Crystal record: V4GaSnC2 (P-6m2)

V4GaSnC2 was derived from V4GaGeC2 (P-6m2; itself a constructed crystal) by replacing Ge by Sn.

r2SCAN: meta-GGA DFT (our DFT code), gave the structure
HSE06: hybrid DFT (our DFT code), relaxed for itself
PBEsol: plane-wave DFT (our DFT code), relaxed for itself
PET-OMat-S: machine-learned potential, relaxed for itself

Computing times, on virtual CPUs of a shared AMD EPYC server
Method | k-points | One run
r2SCAN (our DFT code) | 14×14×3 | 50 s on 1 CPU
PBEsol (our DFT code) | 14×14×3 | 29 s on 1 CPU
r2SCAN-L (VASP) | 14×14×3 | not given
r2SCAN+SOC (our DFT code) | 14×14×3 | 2.2 min on 1 CPU
HSE12 (our DFT code) | 11×11×3 | 2 min on 4 CPUs
HSE06 (our DFT code) | 11×11×3 | 92 s on 4 CPUs
PET-OMat-S | n/a | under 1 s on 1 CPU
One run is the wall time to compute the 8-atom cell from scratch, at fixed geometry with those k-points, plus any analysis of its bands, orbitals and charges, which differs between methods.

The formation energy's elemental references include diamond-cubic C. HSE06 tends to make a metal's bands too wide and its moments too large, so a GGA is often nearer to measurement. The density of states is a broadened average over interpolated bands, and can be 20% or more from the value at the Fermi level itself.

data_V4GaSnC2
_symmetry_space_group_name_H-M 'P-6m2'
_symmetry_Int_Tables_number 187
_cell_length_a 3.004
_cell_length_b 3.004
_cell_length_c 12.841
_cell_angle_alpha 90
_cell_angle_beta 90
_cell_angle_gamma 120
loop_
_atom_site_label
_atom_site_fract_x
_atom_site_fract_y
_atom_site_fract_z
C1 0.3333 0.6667 0.2428
V1 0.6667 0.3333 0.3253
V2 0 0 0.1603
Ga1 0.6667 0.3333 0
Sn1 0 0 0.5

Property | r2SCAN | HSE06 | PBEsol | PET-OMat-S
Formation energy (eV/atom) | −0.492 | −0.512 | −0.500 | −0.449
Volume per atom (Å³) | 12.54 | 12.32 | 12.32 | 12.79
Bulk modulus (GPa) | n/a | 191 | 181 | 153
Density of states at E_F (states/eV per atom) | 0.61 | 0.40 | 0.62 | n/a
Shear modulus (GPa) | n/a | 115 | 112 | 101
Debye temperature from elasticity (K) | n/a | 578 | 572 | 545
Highest phonon at Γ (cm⁻¹) | 670 | 684 | 698 | 660

It has no band gap in r2SCAN, and the states at the Fermi level are mainly V d. It has none in HSE12 or HSE06 either.

At 0 K, r2SCAN finds no imaginary vibration at the zone centre.